Relaxed structures from a DFT study of Sb on Si's site at the 30° Shockley partial in Si (Fd-3m)

They can include metastable forms and reference structures, such as a clean host or a free molecule. Learned potentials proposed many of the starting structures, and made any amorphous part.

The defect in the dipole's cell (SbSi575, net moment 0.7 μB), relaxed in r2SCAN:
576
Lattice="20.5541 -18.8822 0.9265 19.5229 18.8822 -0.7957 0 0 15.3992" pbc="T T T"
Si 11.999 9.009 -0.307
Si 27.565 9.826 -0.269
Si 16.498 5.887 -0.155
Si 25.376 6.677 -0.184
Si 25.359 9.025 -0.191
Si 14.234 9.803 -0.202
Si 14.263 12.171 -0.174
Si 21.013 2.744 -0.055
Si 16.549 3.532 -0.089
Si 23.22 3.536 -0.081
Si 23.167 5.887 -0.134
Si 18.722 6.669 -0.129
Si 18.705 9.025 -0.142
Si 20.928 9.809 -0.139
Si 20.939 12.165 -0.108
Si 16.504 12.952 -0.115
Si 23.158 12.952 -0.135
Si 23.195 15.307 -0.066
Si 16.578 15.31 -0.029
Si 18.814 16.109 -0.013
Si 12.381 -0.413 0.141
Si 18.912 -0.397 0.079
Si 14.553 0.387 0.068
Si 21.115 0.39 0.056
Si 12.424 -2.78 0.266
Si 25.739 -2.74 0.261
Si 28.084 -6.668 0.409
Si 10.289 -6.035 0.434
Si 10.286 -3.727 0.436
Si 30.317 -5.844 0.516
Si 30.336 -3.451 0.474
Si 8.048 -6.725 0.553
Si 5.879 -2.774 0.671
Si 32.604 -2.704 0.839
Si 5.954 -0.393 0.85
Si 3.789 0.41 0.941
Si 39.556 -0.405 1.068
Si 37.367 0.402 1.122
Si 4.066 2.764 1.164
Si 6.335 3.528 1.245
Si 32.821 -0.363 1.281
Si 6.379 5.892 1.321
Si 33.112 3.617 1.433
Si 33.132 5.954 1.478
Si 8.628 6.643 1.52
Si 30.903 2.881 1.645
Si 28.697 6.72 1.602
Si 28.687 9.058 1.627
Si 10.876 9.834 1.582
Si 9.188 -0.625 1.717
Si 10.951 2.69 1.68
Si 13.138 5.871 1.683
Si 26.498 5.907 1.73
Si 15.358 9.028 1.737
Si 24.25 9.805 1.743
Si 24.342 2.751 1.843
Si 13.176 3.51 1.763
Si 26.537 3.557 1.781
Si 19.838 5.883 1.804
Si 15.366 6.666 1.756
Si 22.055 6.668 1.792
Si 22.035 9.02 1.781
Si 17.589 9.809 1.781
Si 17.608 12.168 1.813
Si 24.253 12.152 1.771
Si 19.837 12.955 1.827
Si 28.825 -0.369 1.933
Si 24.47 0.397 1.932
Si 17.676 2.744 1.858
Si 19.892 3.529 1.86
Si 19.894 15.311 1.904
Si 22.118 16.108 1.885
Si 15.597 -0.403 2.041
Si 22.266 -0.397 1.972
Si 11.249 0.365 2.039
Si 17.8 0.392 2.001
Si 17.967 -16.111 2.096
Si 20.193 -15.317 2.079
Si 20.174 -3.535 2.113
Si 15.726 -2.755 2.128
Si 22.388 -2.749 2.12
Si 20.241 -12.96 2.151
Si 15.822 -12.154 2.204
Si 22.472 -12.178 2.169
Si 15.823 -9.806 2.229
Si 22.487 -9.819 2.198
Si 18.039 -9.025 2.193
Si 24.72 -9.041 2.247
Si 18.017 -6.673 2.181
Si 24.707 -6.679 2.225
Si 13.572 -5.906 2.243
Si 20.233 -5.889 2.171
Si 13.528 -3.554 2.192
Si 26.896 -3.527 2.216
Si 11.387 -9.063 2.346
Si 26.937 -5.89 2.304
Si 9.172 -2.885 2.328
Si 29.118 -2.696 2.309
Si 30.886 0.621 2.256
Si 29.201 -9.857 2.404
Si 11.376 -6.725 2.37
Si 31.451 -6.665 2.47
Si 6.943 -5.956 2.498
Si 6.964 -3.618 2.545
Si 33.698 -5.904 2.662
Si 33.747 -3.539 2.743
Si 7.259 0.364 2.698
Si 36.016 -2.77 2.818
Si 2.719 -0.405 2.86
Si 0.529 0.401 2.913
Si 36.29 -0.415 3.037
Si 34.126 0.389 3.131
Si 7.48 2.704 3.152
Si 34.199 2.771 3.306
Si 32.025 6.722 3.421
Si 9.751 3.43 3.537
Si 29.787 3.722 3.536
Si 9.755 5.82 3.477
Si 29.785 6.03 3.538
Si 11.993 9.025 3.534
Si 11.989 6.644 3.579
Si 14.23 9.813 3.648
Si 27.58 9.812 3.58
Si 14.319 2.729 3.727
Si 27.645 2.779 3.702
Si 16.493 5.882 3.696
Si 23.176 5.888 3.714
Si 18.718 6.666 3.721
Si 25.385 6.686 3.661
Si 18.706 9.023 3.706
Si 25.364 9.033 3.658
Si 20.929 9.809 3.71
Si 14.252 12.183 3.674
Si 20.945 12.166 3.74
Si 16.494 12.956 3.739
Si 23.168 12.953 3.713
Si 27.687 0.412 3.826
Si 21.02 2.746 3.793
Si 16.542 3.525 3.763
Si 23.226 3.535 3.765
Si 16.549 15.316 3.818
Si 23.221 15.31 3.779
Si 18.79 16.109 3.839
Si 18.952 -0.395 3.916
Si 25.518 -0.395 3.902
Si 14.442 0.382 3.949
Si 21.154 0.394 3.893
Si 21.278 -16.113 3.997
Si 16.884 -15.31 4.043
Si 23.521 -15.321 4.022
Si 19.051 -2.749 4.026
Si 12.229 -0.432 4.048
Si 16.918 -12.954 4.11
Si 23.577 -12.962 4.097
Si 19.138 -12.17 4.085
Si 19.146 -9.814 4.115
Si 21.37 -9.033 4.12
Si 21.35 -6.677 4.105
Si 16.904 -5.892 4.107
Si 23.575 -5.897 4.133
Si 16.846 -3.54 4.053
Si 23.52 -3.541 4.063
Si 12.418 -2.777 4.124
Si 25.738 -2.742 4.101
Si 25.82 -12.189 4.163
Si 12.508 -9.83 4.243
Si 25.845 -9.822 4.185
Si 14.713 -9.027 4.164
Si 14.694 -6.679 4.156
Si 28.085 -9.042 4.301
Si 28.091 -6.663 4.252
Si 10.245 -5.914 4.291
Si 10.227 -3.554 4.3
Si 30.345 -3.454 4.278
Si 8.047 -6.724 4.405
Si 30.328 -5.842 4.353
Si 5.923 -2.792 4.513
Si 6.135 -0.431 4.636
Si 32.627 -2.729 4.66
Si 3.928 0.392 4.745
Si 30.931 0.617 4.71
Si 32.981 -0.398 5.024
Si 39.493 -0.405 4.957
Si 37.301 0.4 5.021
Si 4.086 2.756 5.003
Si 6.349 3.518 5.078
Si 6.388 5.886 5.162
Si 33.13 3.618 5.25
Si 33.139 5.955 5.321
Si 30.929 2.869 5.366
Si 8.633 6.642 5.364
Si 10.875 9.837 5.431
Si 10.924 2.676 5.544
Si 13.128 5.861 5.53
Si 28.693 6.725 5.501
Si 28.687 9.061 5.502
Si 13.16 3.495 5.614
Si 26.528 3.566 5.619
Si 26.492 5.914 5.582
Si 15.359 6.659 5.605
Si 22.057 6.668 5.638
Si 15.356 9.023 5.581
Si 22.035 9.02 5.63
Si 17.589 9.805 5.628
Si 24.25 9.802 5.594
Si 24.249 12.149 5.626
Si 28.977 -0.348 5.675
Si 17.682 2.745 5.704
Si 24.335 2.753 5.698
Si 19.896 3.53 5.708
Si 19.841 5.884 5.651
Si 17.611 12.164 5.655
Si 19.841 12.953 5.672
Si 19.902 15.311 5.738
Si 22.129 16.109 5.721
Si 15.632 -0.403 5.847
Si 22.239 -0.397 5.847
Si 17.826 0.393 5.822
Si 24.433 0.4 5.82
Si 20.184 -15.316 5.935
Si 17.955 -16.113 5.953
Si 20.237 -12.959 6.004
Si 15.826 -12.152 6.048
Si 22.467 -12.174 6.021
Si 22.488 -9.814 6.048
Si 18.039 -9.025 6.044
Si 18.015 -6.673 6.035
Si 20.231 -5.89 6.023
Si 13.536 -3.557 6.042
Si 20.168 -3.537 5.962
Si 15.732 -2.756 5.972
Si 22.379 -2.75 5.963
Si 11.093 0.346 5.988
Si 15.823 -9.804 6.079
Si 24.721 -9.035 6.097
Si 24.713 -6.672 6.072
Si 13.577 -5.908 6.085
Si 26.946 -5.878 6.143
Si 26.91 -3.512 6.054
Si 29.144 -2.681 6.108
Si 29.202 -9.858 6.25
Si 11.387 -9.064 6.171
Si 11.38 -6.729 6.171
Si 31.445 -6.661 6.317
Si 9.146 -2.874 6.306
Si 6.937 -5.959 6.352
Si 6.946 -3.622 6.425
Si 33.689 -5.898 6.519
Si 33.731 -3.529 6.602
Si 35.995 -2.761 6.676
Si 2.781 -0.404 6.655
Si 0.589 0.401 6.72
Si 7.094 0.392 6.652
Si 36.153 -0.397 6.932
Si 9.144 -0.622 6.962
Si 33.945 0.428 7.035
Si 7.451 2.721 7.022
Si 34.158 2.79 7.161
Si 9.747 5.824 7.33
Si 32.028 6.722 7.267
Si 9.735 3.437 7.393
Si 29.845 3.549 7.37
Si 29.829 5.91 7.381
Si 11.988 6.636 7.426
Si 11.999 9.012 7.372
Si 27.566 9.826 7.431
Si 27.645 2.795 7.534
Si 16.498 5.888 7.544
Si 25.377 6.677 7.515
Si 25.359 9.025 7.51
Si 14.233 9.807 7.495
Si 14.26 12.176 7.515
Si 27.821 0.456 7.592
Si 14.331 2.732 7.572
Si 21.013 2.744 7.645
Si 16.549 3.532 7.61
Si 23.22 3.536 7.617
Si 23.167 5.888 7.566
Si 18.722 6.669 7.57
Si 18.705 9.025 7.556
Si 20.928 9.809 7.56
Si 20.939 12.165 7.591
Si 16.503 12.953 7.581
Si 23.158 12.952 7.565
Si 16.577 15.312 7.646
Si 23.196 15.307 7.633
Si 25.621 -0.386 7.717
Si 18.814 16.109 7.677
Si 21.292 -16.114 7.838
Si 12.382 -0.413 7.841
Si 18.913 -0.398 7.778
Si 14.553 0.387 7.768
Si 21.115 0.391 7.754
Si 16.862 -15.314 7.896
Si 23.532 -15.324 7.862
Si 23.583 -12.965 7.94
Si 19.132 -12.173 7.937
Si 16.841 -3.538 7.906
Si 23.51 -3.535 7.903
Si 19.048 -2.75 7.879
Si 25.728 -2.739 7.924
Si 16.909 -12.956 7.961
Si 25.826 -12.196 8.007
Si 19.146 -9.816 7.965
Si 25.845 -9.827 8.031
Si 14.708 -9.031 8.014
Si 21.37 -9.033 7.97
Si 14.684 -6.682 8.009
Si 21.354 -6.676 7.954
Si 16.895 -5.891 7.959
Si 23.58 -5.893 7.98
Si 12.425 -2.78 7.967
Si 12.493 -9.815 8.092
Si 28.084 -9.047 8.147
Si 28.084 -6.667 8.096
Si 10.289 -6.035 8.134
Si 10.286 -3.726 8.136
Si 30.336 -3.448 8.093
Si 30.316 -5.841 8.202
Si 8.049 -6.725 8.253
Si 5.88 -2.774 8.37
Si 32.6 -2.705 8.527
Si 5.954 -0.393 8.549
Si 3.79 0.409 8.64
Si 39.555 -0.405 8.764
Si 37.365 0.403 8.814
Si 4.066 2.763 8.863
Si 6.335 3.526 8.944
Si 32.82 -0.365 8.975
Si 6.378 5.89 9.02
Si 33.112 3.617 9.125
Si 33.132 5.955 9.174
Si 8.628 6.64 9.217
Si 30.903 2.882 9.344
Si 28.698 6.719 9.303
Si 28.687 9.057 9.327
Si 10.883 9.811 9.271
Si 9.188 -0.625 9.417
Si 10.951 2.691 9.379
Si 13.137 5.873 9.378
Si 26.499 5.906 9.428
Si 15.357 9.028 9.432
Si 24.251 9.803 9.444
Si 24.342 2.752 9.541
Si 13.175 3.511 9.46
Si 26.538 3.554 9.475
Si 19.839 5.883 9.503
Si 15.366 6.666 9.454
Si 22.055 6.668 9.492
Si 22.035 9.02 9.481
Si 17.589 9.81 9.479
Si 17.608 12.169 9.509
Si 24.253 12.151 9.471
Si 19.838 12.955 9.525
Si 28.799 -0.304 9.602
Si 24.468 0.4 9.627
Si 17.677 2.744 9.557
Si 19.893 3.529 9.56
Si 19.891 15.312 9.599
Si 22.116 16.108 9.582
Si 15.598 -0.402 9.741
Si 22.266 -0.397 9.67
Si 11.249 0.365 9.738
Si 17.802 0.392 9.701
Si 17.967 -16.111 9.792
Si 20.193 -15.317 9.777
Si 20.241 -12.961 9.85
Si 20.176 -3.535 9.812
Si 15.727 -2.755 9.829
Si 22.392 -2.748 9.815
Si 29.001 -2.63 9.806
Si 15.822 -12.154 9.902
Si 22.471 -12.179 9.868
Si 15.823 -9.806 9.928
Si 22.485 -9.82 9.897
Si 18.039 -9.025 9.893
Si 24.718 -9.045 9.945
Si 18.017 -6.673 9.88
Si 24.702 -6.683 9.923
Si 13.572 -5.906 9.943
Si 20.234 -5.889 9.87
Si 13.529 -3.554 9.893
Si 26.834 -3.537 9.892
Si 11.387 -9.063 10.046
Si 26.934 -5.899 9.992
Si 9.172 -2.885 10.028
Si 30.889 0.618 9.951
Si 29.199 -9.86 10.098
Si 11.376 -6.726 10.07
Si 31.467 -6.695 10.136
Si 6.942 -5.956 10.197
Si 6.963 -3.618 10.245
Si 33.706 -5.91 10.364
Si 33.785 -3.542 10.408
Si 7.258 0.363 10.398
Si 36.044 -2.768 10.504
Si 2.718 -0.405 10.558
Si 0.528 0.4 10.61
Si 36.295 -0.411 10.733
Si 34.135 0.406 10.814
Si 7.48 2.703 10.852
Si 34.203 2.783 11
Si 32.026 6.72 11.12
Si 9.75 3.429 11.236
Si 29.788 3.719 11.237
Si 9.754 5.82 11.177
Si 29.786 6.029 11.239
Si 11.996 9.019 11.233
Si 11.99 6.64 11.278
Si 14.233 9.808 11.348
Si 27.58 9.812 11.28
Si 14.318 2.732 11.426
Si 27.643 2.786 11.404
Si 16.493 5.883 11.395
Si 23.177 5.887 11.414
Si 18.718 6.667 11.421
Si 25.387 6.681 11.362
Si 18.705 9.024 11.406
Si 25.365 9.029 11.358
Si 20.928 9.81 11.41
Si 14.26 12.177 11.374
Si 20.945 12.167 11.439
Si 16.5 12.955 11.438
Si 23.167 12.953 11.413
Si 27.678 0.42 11.529
Si 21.021 2.745 11.493
Si 16.542 3.525 11.462
Si 23.228 3.534 11.466
Si 16.556 15.314 11.517
Si 23.217 15.31 11.478
Si 18.794 16.109 11.539
Si 18.954 -0.395 11.616
Si 25.51 -0.389 11.602
Si 14.441 0.383 11.649
Si 21.157 0.393 11.594
Si 21.276 -16.115 11.695
Si 16.889 -15.306 11.741
Si 23.518 -15.325 11.721
Si 19.056 -2.749 11.727
Si 12.229 -0.431 11.748
Si 16.92 -12.951 11.809
Si 23.573 -12.967 11.796
Si 19.14 -12.169 11.784
Si 19.147 -9.813 11.814
Si 21.371 -9.032 11.82
Si 21.35 -6.676 11.805
Si 16.905 -5.892 11.806
Si 23.577 -5.897 11.833
Si 16.849 -3.54 11.753
Si 23.517 -3.541 11.765
Si 12.418 -2.776 11.824
Si 25.733 -2.734 11.803
Si 25.816 -12.2 11.863
Si 12.509 -9.831 11.942
Si 25.833 -9.836 11.885
Si 14.714 -9.028 11.863
Si 14.694 -6.679 11.856
Sb 30.359 -3.451 11.94
Si 28.074 -9.071 12.001
Si 28.053 -6.698 11.954
Si 10.245 -5.914 11.991
Si 10.227 -3.554 12
Si 8.046 -6.724 12.105
Si 30.329 -6.047 12.064
Si 5.92 -2.792 12.212
Si 6.133 -0.431 12.336
Si 32.835 -2.674 12.381
Si 3.926 0.391 12.444
Si 30.93 0.607 12.406
Si 39.495 -0.405 12.656
Si 33.013 -0.344 12.732
Si 37.303 0.401 12.72
Si 4.085 2.755 12.703
Si 6.348 3.515 12.778
Si 6.386 5.882 12.863
Si 33.132 3.616 12.951
Si 33.139 5.954 13.021
Si 30.93 2.864 13.067
Si 8.632 6.636 13.066
Si 10.881 9.807 13.143
Si 10.923 2.677 13.245
Si 13.127 5.863 13.233
Si 28.693 6.724 13.201
Si 28.687 9.061 13.201
Si 13.159 3.496 13.315
Si 26.531 3.558 13.329
Si 26.493 5.909 13.285
Si 15.36 6.658 13.305
Si 22.057 6.667 13.338
Si 15.356 9.021 13.283
Si 22.034 9.019 13.33
Si 17.588 9.805 13.328
Si 24.249 9.801 13.294
Si 24.249 12.149 13.326
Si 28.965 -0.32 13.391
Si 17.681 2.745 13.404
Si 24.336 2.752 13.4
Si 19.896 3.53 13.407
Si 19.841 5.884 13.351
Si 17.613 12.164 13.358
Si 19.842 12.954 13.373
Si 19.899 15.311 13.443
Si 22.126 16.109 13.422
Si 15.632 -0.403 13.546
Si 22.241 -0.398 13.55
Si 17.827 0.393 13.522
Si 24.435 0.399 13.527
Si 20.185 -15.317 13.635
Si 17.955 -16.111 13.653
Si 20.237 -12.959 13.704
Si 15.826 -12.153 13.748
Si 22.467 -12.174 13.721
Si 22.486 -9.815 13.749
Si 18.04 -9.025 13.744
Si 18.015 -6.673 13.734
Si 20.232 -5.89 13.723
Si 13.536 -3.557 13.741
Si 20.172 -3.536 13.664
Si 15.732 -2.755 13.67
Si 22.386 -2.75 13.671
Si 11.092 0.346 13.688
Si 15.823 -9.804 13.779
Si 24.721 -9.037 13.799
Si 24.71 -6.673 13.774
Si 13.577 -5.909 13.785
Si 26.879 -3.517 13.769
Si 11.387 -9.066 13.871
Si 11.38 -6.73 13.871
Si 26.946 -5.884 13.857
Si 29.199 -9.865 13.955
Si 9.145 -2.874 14.005
Si 29.072 -2.624 13.961
Si 31.462 -6.699 14.058
Si 6.936 -5.959 14.052
Si 6.945 -3.622 14.124
Si 33.701 -5.911 14.222
Si 33.775 -3.544 14.35
Si 36.026 -2.761 14.39
Si 2.78 -0.404 14.356
Si 0.587 0.4 14.421
Si 7.093 0.392 14.351
Si 36.162 -0.394 14.636
Si 9.144 -0.622 14.661
Si 7.45 2.721 14.723
Si 33.962 0.443 14.757
Si 34.164 2.802 14.868
Si 9.747 5.823 15.033
Si 32.028 6.72 14.969
Si 9.735 3.436 15.093
Si 29.846 3.548 15.072
Si 29.829 5.909 15.08
Si 11.987 6.634 15.134
Si 27.649 2.786 15.249
Si 27.831 0.444 15.335
Si 14.331 2.733 15.272
Si 25.625 -0.39 15.423
Si 21.291 -16.114 15.539
Si 16.868 -15.309 15.598
Si 23.532 -15.324 15.562
Si 23.582 -12.965 15.64
Si 19.134 -12.17 15.637
Si 16.841 -3.538 15.605
Si 23.518 -3.535 15.615
Si 19.048 -2.75 15.579
Si 16.911 -12.953 15.662
Si 25.826 -12.197 15.708
Si 19.147 -9.814 15.665
Si 25.845 -9.828 15.733
Si 14.708 -9.032 15.714
Si 21.371 -9.031 15.671
Si 14.684 -6.683 15.708
Si 21.354 -6.675 15.654
Si 16.895 -5.892 15.658
Si 23.58 -5.893 15.684
Si 12.493 -9.816 15.792
Si 28.084 -9.048 15.852
